Relaxed surfaces of Th2I5Cs (P-1)

Miller indices refer to the conventional cell with roughly a = 7.3 Å, b = 7.7 Å, c = 13.0 Å, alpha = 82.1°, beta = 111.7°, gamma = 90.0°. A slab's termination, or an adsorbate's site, needn't be the most stable one. Unless it was free, the lattice is the bulk crystal's, which may come from another functional.

A (001) slab (2 Cs, 10 I and 4 Th atoms), relaxed in r2SCAN+rVV10 with the first 4 atoms held:
16
Lattice="7.2879 0 0 -0.0013 7.7349 0 0 0 25.2121" pbc="T T F"
I 1.991 2.859 12.195
I 1.981 6.729 12.199
I 5.59 0.927 12.599
I 5.591 4.795 12.602
Cs 3 2.871 8.15
I 3.047 6.741 8.161
I 6.639 2.87 8.973
Cs 6.676 6.739 9.055
Th 0.957 0.928 14.539
Th 0.958 4.794 14.539
Th 3.998 2.86 14.678
Th 3.996 6.729 14.681
I 6.652 2.861 16.616
I 6.649 6.727 16.614
I 2.977 0.928 17.024
I 2.977 4.793 17.025

A (100) slab (6 Cs, 30 I and 12 Th atoms), relaxed in r2SCAN+rVV10:
48
Lattice="7.7349 0 0 1.8947 12.8922 0 0 0 34.1811" pbc="T T F"
I 0.965 0.173 8.178
I 4.836 0.227 8.281
Cs 2.886 3.871 8.417
I 6.76 4.194 8.41
I 2.861 8.258 9.039
I 6.729 8.28 9.047
Th 4.804 10.789 9.247
Th 8.654 10.791 9.246
Th 2.861 9.668 12.041
Th 6.73 9.676 12.042
I 4.793 12.266 11.984
I 8.666 12.272 11.976
I 2.875 3.432 12.053
Cs 6.743 3.445 12.056
I 4.796 7.114 12.499
I 8.662 7.112 12.494
I 2.862 10.608 15.175
I 6.724 10.611 15.181
Cs 2.884 1.508 15.298
I 6.753 1.507 15.335
I 2.858 5.472 15.662
I 6.728 5.482 15.651
Th 4.796 8.035 15.662
Th 8.658 8.038 15.658
Th 2.862 6.879 18.523
Th 6.724 6.882 18.519
I 4.791 9.435 18.53
I 8.662 9.445 18.519
I 2.872 0.518 18.846
Cs 6.741 0.517 18.883
I 0.922 4.309 19.006
I 4.796 4.306 19
I 2.858 7.805 21.687
I 6.723 7.803 21.682
Th 0.924 5.249 22.14
Th 4.79 5.241 22.139
Cs 4.776 11.472 22.125
I 8.644 11.485 22.128
I 2.854 2.645 22.205
I 6.727 2.651 22.197
Th 2.865 4.126 24.935
Th 6.715 4.128 24.934
I 4.79 6.637 25.134
I 8.659 6.659 25.142
I 4.76 10.723 25.771
Cs 8.633 11.046 25.764
I 4.789 1.798 25.9
I 0.924 1.852 26.003

A (122) slab (10 Cs, 50 I and 20 Th atoms), relaxed in r2SCAN+rVV10 with the first 28 atoms held:
80
Lattice="16.5022 0 0 1.5067 14.0729 0 0 0 32.3826" pbc="T T F"
I 3.209 2.698 13.998
I 11.469 2.702 13.998
I 7.373 3.053 14.196
I 15.625 3.051 14.194
I 17.112 12.903 14.188
Cs 8.782 12.929 14.254
Cs 13.872 11.299 15.225
I 5.521 7.103 15.285
I 13.774 7.102 15.282
I 5.542 11.325 15.291
I 1.436 7.457 15.481
I 9.678 7.452 15.481
Th 1.432 4.311 16.107
Th 9.685 4.314 16.11
Th 5.024 4.041 16.273
Th 13.277 4.045 16.275
I 5.031 0.903 16.902
I 13.273 0.899 16.901
I 0.935 1.254 17.1
I 9.188 1.252 17.098
I 10.674 11.103 17.092
Cs 2.344 11.13 17.158
Cs 7.434 9.5 18.128
I 7.336 5.303 18.186
I 15.586 5.304 18.189
I 15.606 9.526 18.195
I 3.24 5.653 18.385
I 11.5 5.658 18.385
I 3.533 7.188 8.323
I 11.785 7.155 8.34
I 7.569 7.449 8.308
I 15.817 7.57 8.309
I 12.1 2.045 8.552
Cs 8.842 0.827 9.537
Th 5.551 7.505 10.747
Th 13.792 7.518 10.742
Th 1.435 7.57 10.658
Th 9.683 7.566 10.661
I 1.346 4.5 11.025
I 9.602 4.501 11.034
I 5.606 0.156 11.186
I 5.512 4.49 11.199
I 13.773 4.524 11.213
Cs 13.721 0.595 11.43
I 3.467 9.226 12.442
I 7.636 9.297 12.386
I 15.876 9.304 12.389
I 12.038 13.093 12.378
I 11.718 9.153 12.507
Cs 3.93 13.225 12.597
Th 7.757 6.048 13.229
Th 16.008 6.059 13.232
Th 3.282 5.9 13.28
Th 11.526 5.894 13.283
Th 3.183 2.462 19.099
Th 11.427 2.455 19.103
Th 6.952 2.308 19.154
Th 15.203 2.296 19.151
Cs 12.286 9.203 19.785
I 12.748 13.202 19.941
I 4.498 13.275 19.876
I 4.177 9.335 20.005
I 8.579 13.131 19.997
I 16.842 13.124 19.993
Cs 0.988 7.761 20.952
I 0.936 3.831 21.169
I 9.197 3.865 21.183
I 9.103 8.2 21.197
I 5.107 3.854 21.349
I 13.363 3.855 21.358
Th 0.917 0.837 21.64
Th 9.158 0.851 21.636
Th 5.026 0.789 21.722
Th 13.274 0.785 21.725
Cs 5.867 7.528 22.845
I 2.609 6.31 23.83
I 2.924 1.2 24.043
I 15.395 0.785 24.074
I 7.14 0.906 24.075
I 11.176 1.167 24.06

A (120) slab (8 Cs, 40 I and 16 Th atoms), relaxed in r2SCAN+rVV10 with the first 32 atoms held:
64
Lattice="13.0307 0 0 -6.501 15.1677 0 0 0 31.7576" pbc="T T F"
I 9.018 2.337 12.97
I 7.775 6.261 12.974
I 5.76 9.928 12.972
I 4.522 13.842 12.972
I 4.973 1.687 13.332
Cs 1.703 9.177 13.286
Th 10.552 4.936 14.035
Th 7.297 12.519 14.035
Th 11.825 1.573 14.311
Th 8.569 9.157 14.31
I 1.118 12.405 15.014
Cs 4.388 4.916 15.059
I 1.569 0.25 15.374
I 0.331 4.164 15.374
I -1.684 7.832 15.372
I -2.927 11.756 15.376
I 9.573 0.612 16.384
I 8.335 4.527 16.384
I 6.33 8.189 16.382
I 5.087 12.113 16.386
I 2.285 7.539 16.744
Cs -0.985 15.029 16.698
Th 11.11 3.204 17.447
Th 7.864 10.788 17.447
Th 9.136 7.425 17.723
Th 5.881 15.009 17.722
I 4.931 3.09 18.426
Cs 1.7 10.768 18.471
I 0.886 2.44 18.788
I -1.119 6.102 18.786
I -2.357 10.017 18.786
I -4.372 13.684 18.784
I 1.807 0.603 8.503
I 9.323 4.636 9.177
I 5.977 12.129 9.247
I 7.688 8.275 9.271
I 10.557 0.593 9.449
Cs 4.376 3.326 10.034
Th 6.721 14.712 10.951
Th 11.418 3.181 11.115
Th 9.971 7.066 11.119
Th 8.181 10.821 11.108
I -1.787 9.962 11.647
I 3.817 6.503 11.693
I -0.191 5.973 11.835
I -3.451 13.572 11.885
Cs 0.729 14.273 11.88
I 1.261 2.339 12.101
I 8.643 2.438 19.656
Cs 2.674 5.672 19.878
I 6.854 6.373 19.872
I 3.594 13.972 19.923
I 5.189 9.982 20.111
I -0.414 13.441 20.064
Th 11.516 1.596 20.643
Th 8.253 9.123 20.649
Th 6.463 12.879 20.639
Th 9.712 5.232 20.807
Cs 5.528 1.45 21.724
I -0.653 4.184 22.308
I -2.574 7.815 22.51
I -4.286 11.67 22.487
I 0.581 0.14 22.58
I 8.096 4.174 23.254

A (120) slab (12 Cs, 60 I and 24 Th atoms), relaxed in r2SCAN+rVV10 with the first 32 atoms held:
96
Lattice="13.0307 0 0 -6.501 15.1677 0 0 0 38.5816" pbc="T T F"
I 9.573 0.612 16.384
I 8.335 4.527 16.384
I 6.33 8.189 16.382
I 5.087 12.113 16.386
I 2.285 7.539 16.744
Cs -0.985 15.029 16.698
Th 11.11 3.204 17.447
Th 7.864 10.788 17.447
Th 9.136 7.425 17.723
Th 5.881 15.009 17.722
I 4.931 3.09 18.426
Cs 1.7 10.768 18.471
I 0.886 2.44 18.788
I -1.119 6.102 18.786
I -2.357 10.017 18.786
I -4.372 13.684 18.784
I 8.899 2.797 19.798
I 6.885 6.464 19.796
I 5.647 10.379 19.796
I 3.642 14.041 19.794
Cs 2.827 5.713 20.11
I -0.404 13.391 20.156
Th 11.677 1.472 20.859
Th 8.422 9.056 20.859
Th 9.694 5.693 21.134
Th 6.448 13.277 21.135
I 2.243 8.942 21.838
Cs 5.513 1.452 21.883
I 1.455 0.701 22.198
I -0.559 4.368 22.196
I -1.802 8.292 22.2
I -3.807 11.954 22.198
I 1.714 0.621 8.56
I 9.177 4.744 9.212
I 7.55 8.491 9.256
I 5.807 12.286 9.324
I 10.513 0.788 9.484
Cs 4.4 3.19 10.014
Th 6.6 14.841 11.044
Th 11.337 3.383 11.141
Th 8.074 11.01 11.117
Th 9.657 7.17 11.205
I 3.664 6.314 11.66
I -0.392 6.225 11.783
I -1.997 9.984 11.863
I -3.517 13.722 11.924
Cs 0.762 14.224 11.873
I 1.206 2.513 12.099
I 5.757 10.052 12.938
I 9.013 2.495 12.962
I 7.442 6.228 13.068
I 4.377 13.885 13.061
I 5.155 1.665 13.325
Cs 1.878 9.021 13.431
Th 10.461 5.189 14.124
Th 7.269 12.689 14.119
Th 8.636 9.139 14.228
Th 11.876 1.654 14.25
I 1.045 12.289 14.972
Cs 4.294 4.822 15.136
I 1.629 0.407 15.433
I 0.265 4.319 15.406
I -1.601 8.018 15.43
I -2.954 11.824 15.39
I 9.4 0.906 23.148
I 7.482 4.656 23.192
I 6.128 8.462 23.151
I 4.262 12.162 23.176
Cs 0.234 11.659 23.445
I 3.483 4.192 23.61
Th 5.683 14.827 24.331
Th 8.923 7.342 24.354
Th 10.289 3.791 24.462
Th 7.097 11.291 24.457
Cs 2.649 7.46 25.151
I -0.627 14.815 25.257
I 0.151 2.595 25.521
I -2.915 10.252 25.513
I -1.23 6.429 25.644
I -4.485 13.986 25.619
I 3.322 13.968 26.483
Cs 3.766 2.257 26.709
I 8.045 2.759 26.658
I 6.525 6.496 26.719
I 4.92 10.256 26.798
I 0.863 10.167 26.921
Th 7.901 9.311 27.376
Th 6.221 13.098 27.441
Th 10.958 1.64 27.538
Th 9.484 5.471 27.465
Cs 0.128 13.29 28.568
I 0.515 0.525 29.097
I -1.279 4.195 29.258
I -3.022 7.99 29.326
I -4.649 11.736 29.37
I 9.314 0.692 30.021

A (-122) slab (8 Cs, 40 I and 16 Th atoms), relaxed in r2SCAN+rVV10 with the first 22 atoms held:
64
Lattice="16.4999 0 0 -6.9825 12.311 0 0 0 29.3428" pbc="T T F"
I 3.606 0.987 12.592
I 11.863 0.985 12.6
I 7.769 0.6 12.709
I 16.018 0.598 12.71
Cs -2.408 4.315 13.027
I 5.921 4.38 13.053
I 0.784 5.511 14.486
Cs 9.113 5.576 14.513
I -1.065 9.29 14.83
I 7.187 9.293 14.83
I 3.099 8.903 14.947
I 11.342 8.905 14.94
Th -3.375 11.542 15.274
Th 4.876 11.538 15.277
Th 1.283 11.471 15.583
Th 9.534 11.467 15.585
I 1.801 1.792 15.92
I 10.044 1.794 15.912
I 5.955 1.404 16.03
I 14.207 1.407 16.029
Cs 4.029 5.122 16.346
I 12.359 5.187 16.373
I -1.28 8.188 7.587
I 6.953 7.992 7.76
I 10.997 8.045 7.756
I 2.761 7.935 7.851
I 13.881 0.139 9.124
I 5.645 0.16 9.125
Th -3.404 9.994 9.084
Th 4.855 9.998 9.094
I 1.537 0.125 9.19
I 9.788 0.154 9.19
Th 0.748 10.017 9.169
Th 8.966 10.03 9.175
I -0.594 3.745 9.838
Cs 7.666 3.805 9.873
I 10.79 4.626 11.298
Cs 2.534 4.724 11.298
I -3.308 8.071 11.513
I 4.935 8.073 11.531
I 0.768 8.207 11.631
I 9.001 8.205 11.628
Th -1.443 10.7 11.971
Th 6.795 10.716 11.965
Th -5.231 10.64 12.113
Th 3.023 10.64 12.12
I 7.42 5.772 17.934
Cs -0.85 5.782 18.102
I -3.019 9.66 18.191
I 1.222 9.608 18.367
I 5.218 9.613 18.409
I 9.502 9.599 18.391
Th 7.385 11.942 18.441
Th -5.02 12.112 18.404
Th 3.224 12.1 18.411
Th -0.865 11.96 18.459
Cs 10.75 5.261 19.604
I 2.553 5.856 19.653
I 4.083 1.725 19.79
I -0.162 1.614 19.929
I 12.348 1.657 19.852
I 8.104 1.635 19.987
Cs 5.694 4.981 21.035
I -2.881 6.897 21.031

A (10-2) slab (6 Cs, 30 I and 12 Th atoms), relaxed in r2SCAN+rVV10 with the first 24 atoms held:
48
Lattice="7.7349 0 0 1.8923 15.4454 0 0 0 35.6067" pbc="T T F"
I 2.898 6.793 13.844
I 6.768 6.79 13.835
Cs 2.882 10.822 13.822
I 6.75 10.923 13.855
I 0.964 2.43 16.127
I 4.834 2.427 16.118
Th 0.965 5.625 16.116
Th 4.833 5.627 16.112
I 2.875 13.743 16.107
Cs 6.743 13.844 16.14
I 4.831 8.807 16.947
I 8.7 8.81 16.947
I 2.9 5.023 18.659
I 6.767 5.02 18.66
I 4.856 0.087 19.5
Th 2.898 8.202 19.495
Th 6.766 8.205 19.491
I 2.897 11.403 19.489
I 6.767 11.4 19.479
Cs 2.88 15.432 19.467
I 0.982 2.907 21.751
Cs 4.85 3.008 21.784
I 0.963 7.04 21.772
I 4.833 7.037 21.762
I 6.779 1.885 8.778
I 2.902 0.711 8.989
I 2.86 9.129 10.475
Cs 6.728 9.026 10.594
Th 0.946 1.679 11.302
Th 4.863 1.688 11.291
I 0.979 4.723 11.255
I 4.827 4.734 11.255
I 2.912 0.183 13.274
I 6.768 0.156 13.26
Th 2.903 3.575 13.729
Th 6.768 3.579 13.736
Th 4.828 10.255 21.878
Th 8.699 10.251 21.871
I 4.82 13.647 22.333
I 8.698 13.673 22.347
Th 2.869 12.142 24.316
Th 6.785 12.151 24.305
I 2.905 9.096 24.352
I 6.753 9.106 24.352
Cs 1.003 4.804 25.013
I 4.872 4.7 25.132
I 4.829 13.119 26.618
I 8.687 11.945 26.828

A (1-20) slab (8 Cs, 40 I and 16 Th atoms), relaxed in r2SCAN+rVV10 with the first 24 atoms held:
64
Lattice="13.0307 0 0 4.2516 15.9427 0 0 0 29.6918" pbc="T T F"
I 10.746 13.4 12.507
Cs 8.64 5.341 12.564
Th 1.773 6.207 13.11
Th 3.894 14.179 13.11
Th 13.388 1.764 13.335
Th 15.509 9.735 13.335
I 6.536 2.543 13.939
Cs 8.642 10.602 13.882
I 10.581 2.517 14.682
I 12.7 10.483 14.687
I 12.026 6.431 14.793
I 14.15 14.405 14.792
I 2.568 3.566 14.899
I 4.696 11.535 14.9
I 4.013 7.48 15.01
I 6.146 15.457 15.004
I 8.058 7.454 15.753
Cs 10.203 15.338 15.81
Th 12.116 0.262 16.356
Th 14.237 8.233 16.356
Th 12.821 3.79 16.582
Th 14.951 11.761 16.581
Cs 5.954 4.656 17.128
I 8.1 12.54 17.185
I 1.905 5.96 8.081
I 4.057 13.891 8.056
I 0.636 2.149 8.173
I 15.501 10.187 8.223
I 8.911 3.522 9.39
Cs 11.462 11.209 9.504
Th 3.127 7.856 10.316
Th 5.263 15.792 10.306
Th 2.065 3.853 10.424
Th 4.158 11.789 10.428
I 9.303 8.667 10.771
Cs 7.335 0.699 10.869
I 11.189 0.499 11.33
I 13.288 8.427 11.367
I 12.337 4.473 11.54
I 3.513 1.267 11.62
I 4.615 5.343 11.611
I 14.447 12.478 11.576
I 6.724 13.265 11.611
I 5.538 9.267 11.783
I 9.056 0.73 17.908
I 9.979 4.654 18.08
I 11.081 8.73 18.072
I 12.121 12.674 18.081
I 4.399 13.462 18.116
I 2.257 5.524 18.152
I 1.306 1.57 18.324
I 3.405 9.498 18.362
Cs 7.259 9.298 18.822
I 5.291 1.33 18.921
Th 12.529 6.145 19.268
Th 14.687 14.151 19.263
Th 11.467 2.141 19.375
Th 13.583 10.148 19.386
Cs 7.384 14.73 20.188
I 5.683 6.475 20.302
I 13.958 7.848 21.519
I 16.376 15.752 21.469
I 12.689 4.037 21.611
I 14.789 12.048 21.636

A (-121) slab (8 Cs, 40 I and 16 Th atoms), relaxed in r2SCAN+rVV10 with the first 24 atoms held:
64
Lattice="12.3635 0 0 -4.1103 15.9797 0 0 0 29.0026" pbc="T T F"
Cs 4.952 3.76 11.906
I 2.97 11.687 11.949
Th -0.943 4.55 12.657
Th -2.994 12.542 12.655
Th 0.069 0 12.934
Th -1.983 7.992 12.932
I 6.468 0.854 13.64
Cs 4.486 8.781 13.684
I 1.469 2.745 13.984
I 0.823 6.878 13.979
I -0.59 10.736 13.984
I -1.234 14.86 13.986
I 9.432 3.525 15.018
I 8.025 7.39 15.017
I 7.38 11.514 15.018
I 5.967 15.372 15.023
Cs 2.304 13.469 15.319
I 4.433 5.416 15.363
Th -1.531 6.271 16.069
Th -3.59 14.259 16.07
Th 11.844 1.721 16.346
Th 9.785 9.709 16.347
Cs 5.949 2.51 17.097
I 3.82 10.563 17.053
I 10.369 4.052 7.737
I 8.293 12.057 7.741
I 10.924 0.062 8.016
I 8.954 8.113 7.991
I 6.488 2.391 8.862
Cs 4.913 10.466 9.034
Th -1.337 6.427 9.712
Th -3.37 14.474 9.731
Th -0.296 2.43 9.824
Th -2.291 10.43 9.853
I 1.441 5.022 10.415
I 4.788 7.186 10.359
I 0.468 8.96 10.356
I -0.578 13.064 10.407
Cs 2.988 15.209 10.395
I 2.504 1.004 10.468
I 8.613 5.674 11.507
I 6.556 13.651 11.499
I 9.804 1.75 11.737
I 7.713 9.755 11.683
I 1.096 4.521 17.266
I -0.923 12.496 17.319
I 2.288 0.597 17.496
I 0.235 8.6 17.504
I 8.397 5.267 18.534
I 9.46 1.248 18.587
Cs 3.803 7.041 18.607
I 7.368 9.186 18.595
I 6.322 13.291 18.646
I 2.002 15.064 18.643
Th 9.082 11.82 19.15
Th 11.197 3.841 19.179
Th 10.16 7.776 19.272
Th 8.127 15.823 19.291
Cs 1.877 11.785 19.969
I 4.413 3.88 20.141
I -0.023 6.208 20.987
I -2.164 14.137 21.011
I 0.531 2.219 21.265
I -1.502 10.193 21.261

A (101) slab (6 Cs, 30 I and 12 Th atoms), relaxed in r2SCAN+rVV10:
48
Lattice="7.7349 0 0 1.896 17.011 0 0 0 30.7604" pbc="T T F"
I 2.86 5.316 8.262
I 6.729 5.32 8.256
I 4.774 16.676 9.081
Cs 8.642 16.723 9.256
Th 0.931 7.567 9.425
Th 4.791 7.564 9.424
I 2.86 10.079 9.401
I 6.728 10.074 9.351
I 0.93 2.907 11.001
I 4.792 2.905 11.003
Cs 4.779 13.445 11.006
I 8.645 13.562 11.155
Th 2.862 5.446 11.565
Th 6.727 5.451 11.566
I 0.928 7.867 12.519
I 4.794 7.861 12.522
I 2.857 0.156 13.297
I 6.728 0.164 13.298
I 4.772 11.522 14.236
Th 0.928 2.535 14.277
Th 4.791 2.531 14.273
Cs 8.64 11.501 14.257
I 2.861 5.095 14.808
I 6.725 5.093 14.805
I 2.82 14.849 15.952
I 6.691 14.852 15.955
Th 2.857 0.399 16.484
Th 6.729 0.403 16.488
Cs 4.775 8.444 16.504
I 8.643 8.423 16.525
I 0.927 2.778 17.463
I 4.791 2.77 17.463
I 4.753 12.078 18.241
I 8.622 12.084 18.238
Th 2.819 14.499 19.195
Th 6.688 14.494 19.194
I 4.771 6.383 19.605
I 2.855 0.027 19.759
I 6.728 0.029 19.757
Cs 0.902 6.5 19.755
Th 4.75 12.378 21.336
Th 8.625 12.381 21.336
I 2.821 9.866 21.359
I 6.687 9.871 21.41
Cs 4.773 3.222 21.505
I 0.906 3.268 21.68
I 2.821 14.629 22.499
I 6.687 14.625 22.504

A (12-2) slab (8 Cs, 40 I and 16 Th atoms), relaxed in r2SCAN+rVV10 with the first 32 atoms held:
64
Lattice="16.5022 0 0 -7.7422 13.4982 0 0 0 30.4094" pbc="T T F"
Cs 8.738 8.334 13.126
I 0.408 8.404 13.137
Th 0.925 2.373 13.532
Th 9.174 2.369 13.534
I 2.74 5.015 13.535
I 10.982 5.013 13.539
I 6.865 0.081 13.643
I 15.115 0.084 13.643
I -1.424 4.663 13.739
I 6.826 4.666 13.739
Th 4.517 2.378 13.848
I -5.033 13.232 13.843
I 3.209 13.23 13.847
Th 12.766 2.374 13.85
I 5.541 9.841 14.245
Cs -2.789 9.911 14.256
Cs 2.301 9.916 16.153
I 10.473 9.986 16.164
Th 2.736 3.951 16.561
Th 10.989 3.955 16.559
I -3.697 6.597 16.562
I 4.544 6.595 16.566
I 0.427 1.663 16.67
I 8.677 1.666 16.67
I 0.388 6.248 16.767
I 8.64 6.245 16.767
I 4.513 1.314 16.874
I 12.774 1.316 16.871
Th -1.921 3.96 16.876
Th 6.329 3.956 16.878
I -0.897 11.423 17.272
Cs 7.275 11.494 17.284
I 2.157 6.875 8.747
I -6.98 12.418 9.921
I 1.261 12.45 9.86
I 5.503 12.377 10.027
Cs -1.259 7.083 10.109
I -2.739 12.326 10.146
I 4.859 3.482 10.341
I 13.127 3.485 10.34
I 0.875 3.479 10.38
I 9.116 3.504 10.379
Th 2.884 1.054 10.946
Th 11.118 1.073 10.938
Th 6.99 1.2 10.868
Th 15.29 1.19 10.87
Cs 3.415 9.201 11.182
I -4.552 8.452 11.301
I 4.064 11.375 19.108
Cs -3.904 10.626 19.227
Th 0.264 5.129 19.541
Th 8.466 5.139 19.54
Th 4.369 5.275 19.464
Th 12.637 5.256 19.471
I 14.639 2.825 20.031
I 6.378 2.85 20.03
I 2.394 2.847 20.068
I 10.629 2.844 20.069
I 2.25 7.501 20.263
Cs 0.77 12.744 20.3
I 10.51 7.45 20.383
I -1.75 7.378 20.549
I 6.491 7.409 20.488
I -2.646 12.952 21.663

A (12-1) slab (8 Cs, 40 I and 16 Th atoms), relaxed in r2SCAN+rVV10 with the first 28 atoms held:
64
Lattice="12.3635 0 0 1.741 16.4101 0 0 0 31.5717" pbc="T T F"
I 4.339 5.091 12.964
I 5.212 13.286 12.961
I 3.521 1.059 13.073
I 4.394 9.264 13.073
Cs 7.877 6.972 13.382
I 8.821 15.248 13.41
I 9.393 10.027 14.838
Cs 8.596 1.893 14.866
I 12.953 7.806 15.175
I 13.82 16.01 15.175
I 12.135 3.774 15.284
I 13.003 11.989 15.287
Th 2.579 5.27 15.631
Th 3.445 13.478 15.632
Th 2.128 1.706 15.939
Th 2.994 9.913 15.94
I 4.933 3.195 16.285
I 5.802 11.41 16.288
I 4.984 7.377 16.396
I 5.857 15.583 16.397
I 8.543 5.157 16.734
Cs 9.34 13.29 16.706
Cs 10.059 8.212 18.19
I 10.856 16.345 18.162
I 1.179 5.919 18.498
I 2.052 14.125 18.499
I 0.362 1.897 18.61
I 1.234 10.093 18.607
I 11.954 7.706 7.877
I 12.728 15.913 7.94
I 11.278 3.528 8.132
I 12.172 11.74 8.121
I 8.218 13.652 8.467
Th 1.106 5.405 9.442
Th 1.996 13.616 9.425
Th 0.683 1.308 9.548
I 3.768 7.189 9.518
Th 1.578 9.533 9.532
I 4.632 15.419 9.513
I 3.314 3.109 9.596
I 4.208 11.329 9.588
Cs 7.543 0.389 10.004
Cs 8.788 11.992 11.597
I 7.835 3.714 11.651
I 11.525 5.705 11.85
I 12.399 13.91 11.822
I 11.211 1.524 11.98
I 12.088 9.742 11.957
Th 1.969 7.243 12.344
Th 2.856 15.463 12.338
Th 1.517 3.527 12.508
Th 2.383 11.744 12.474
Th 3.142 3.404 18.811
Th 4.041 11.607 18.813
Th 3.578 8.076 18.993
Th 4.407 16.225 19.201
Cs 8.495 3.194 19.712
I 6.205 9.5 19.865
I 10.077 11.521 19.991
I 5.247 1.338 20.074
I 6.176 13.686 20.075
I 5.157 5.528 20.289
Cs 11.771 14.489 21.207
I 3.069 16.202 21.997

A (010) slab (4 Cs, 20 I and 8 Th atoms), relaxed in r2SCAN+rVV10:
32
Lattice="7.2879 0 0 -2.4816 12.1119 0 0 0 30.3791" pbc="T T F"
I 1.631 9.582 7.99
I 6.615 1.105 8.39
Th -1.045 11.03 8.808
Cs 4.436 4.501 9.564
I 0.789 5.135 9.6
I 5.21 8.428 10.066
I 3.047 0.926 10.527
Th 3.197 10.919 10.56
I 1.699 8.505 12.047
Th -0.915 10.57 12.278
I 6.805 0.942 12.576
I 4.206 4.098 13.246
Cs 0.585 4.893 13.368
I 5.318 8.034 13.958
Th 3.266 10.495 14.15
I 3.112 0.287 14.476
I 1.691 8.196 15.903
Th -0.945 10.1 16.229
I 6.773 0.45 16.421
Cs 4.217 3.59 17.011
I 0.596 4.386 17.133
I 5.285 7.542 17.803
Th 3.235 10.025 18.101
I 0.621 12.09 18.333
Th -0.877 9.676 19.819
I 1.755 7.557 19.852
I 6.881 0.056 20.313
I 4.014 3.349 20.779
Cs 0.366 3.983 20.815
Th 3.366 9.566 21.571
I 5.475 7.379 21.989
I 0.69 11.013 22.389

A (-112) slab (6 Cs, 30 I and 12 Th atoms), relaxed in r2SCAN+rVV10 with the first 18 atoms held:
48
Lattice="10.6266 0 0 -2.549 13.3002 0 0 0 30.9696" pbc="T T F"
I -0.366 2.616 12.961
I 8.444 10.684 13.237
I 1.425 6.326 13.301
Th 1.746 0.256 13.469
I 1.695 11.615 14.223
I 3.569 2.847 14.361
Th 6.066 0.9 15.119
Cs 3.9 8.213 15.316
I 7.451 3.776 15.356
I 5.624 11.843 15.613
Cs 9.175 7.405 15.654
Th 9.558 1.418 15.851
I -1.121 12.771 16.609
I 0.753 4.004 16.747
Th 3.251 2.062 17.501
I 4.631 4.935 17.733
I 1.024 9.293 17.668
I 2.814 13.002 18.008
I 5.778 0.006 8.308
I 6.853 4.291 8.629
I 7.608 9.227 9.357
I 9.549 1.015 9.479
Th 5.575 11.598 9.457
I 0.949 10.139 10.155
Th -1.672 12.006 10.447
I 2.709 1.372 10.551
Cs 9.307 5.964 10.713
Cs 4.148 5.156 10.908
Th 2.607 12.611 11.364
I 6.518 2.046 12.022
I 4.587 10.158 11.997
Th 6.214 13.056 12.625
I 6.579 6.869 13.044
I 6.495 8.75 17.925
Th 6.861 2.563 18.344
I 9.105 0.272 18.948
I 8.488 5.461 18.972
Th -0.159 3.008 19.606
Cs -1.699 10.462 20.062
Cs 3.767 9.655 20.257
I 2.288 0.946 20.419
Th 4.121 3.612 20.523
I 1.5 5.479 20.815
I 6.075 1.303 21.491
Th 7.5 4.021 21.512
I 5.467 6.392 21.613
I 6.222 11.327 22.341
I 9.846 2.312 22.662

A (-112) slab (10 Cs, 50 I and 20 Th atoms), relaxed in r2SCAN+rVV10 with the first 18 atoms held:
80
Lattice="10.6266 0 0 -2.549 13.3002 0 0 0 40.5124" pbc="T T F"
I 4.631 4.935 17.733
I 2.814 13.002 18.008
I 6.422 8.644 18.073
Th 6.744 2.574 18.24
I 9.242 0.633 18.994
I 8.567 5.166 19.132
Th 0.437 3.218 19.89
I 1.821 6.094 20.128
Cs -1.729 10.532 20.087
I 2.544 0.861 20.385
Cs 3.545 9.723 20.425
Th 3.929 3.736 20.622
I 6.425 1.789 21.38
I 5.75 6.322 21.518
Th 8.248 4.381 22.272
I 6.021 11.611 22.44
I -0.998 7.253 22.504
I -0.266 2.02 22.78
I 5.998 0.198 8.467
I 6.408 4.462 8.565
I 7.839 9.387 9.443
I 9.767 1.138 9.577
Th 5.741 11.724 9.571
I 1.188 10.377 10.219
Th -1.454 12.14 10.563
I 2.926 1.472 10.719
Cs 8.989 5.761 10.741
Cs 3.881 5.34 11.004
Th 2.869 12.777 11.553
I 6.777 2.245 12.063
I 4.816 10.294 12.131
Th 6.43 13.192 12.69
I -0.071 2.756 13.095
I 1.138 6.901 13.057
I 6.425 6.835 13.188
I -1.975 10.76 13.28
Th 1.92 0.336 13.672
I 1.842 11.591 14.34
I 3.723 2.993 14.397
Th 6.203 0.975 15.05
I 7.622 3.828 15.475
Cs 3.742 8.169 15.475
I 5.746 11.928 15.608
Cs 9.114 7.492 15.703
Th 9.749 1.446 15.887
I -1.075 12.654 16.716
I 0.807 4.119 16.774
Th 3.214 2.052 17.478
I 0.973 9.258 17.769
I 0.844 10.997 22.744
Th 1.152 4.903 23.034
I 3.559 2.835 23.739
I 2.891 7.601 23.797
Th 5.243 5.509 24.626
Cs 3.329 12.763 24.81
I 6.697 8.327 24.905
I 7.37 3.127 25.037
Cs -1.926 12.086 25.037
Th 8.789 5.98 25.462
I 0.642 3.962 26.115
I -0.025 8.664 26.172
Th 2.446 6.619 26.841
I 3.791 9.495 27.232
I 8.567 0.12 27.324
I 4.437 4.199 27.417
I 3.228 0.054 27.455
Th 6.013 7.063 27.822
I 8.214 4.71 28.45
I 7.627 9.961 28.382
Th -1.052 7.478 28.959
Cs 0.484 1.615 29.508
Cs 6.003 1.194 29.771
I 1.439 5.483 29.794
Th 3.27 8.115 29.949
I 0.628 9.878 30.294
I 5.225 5.817 30.936
Th 6.702 8.531 30.941
I 4.604 10.868 31.07
I 8.584 2.493 31.947
I 8.994 6.757 32.045
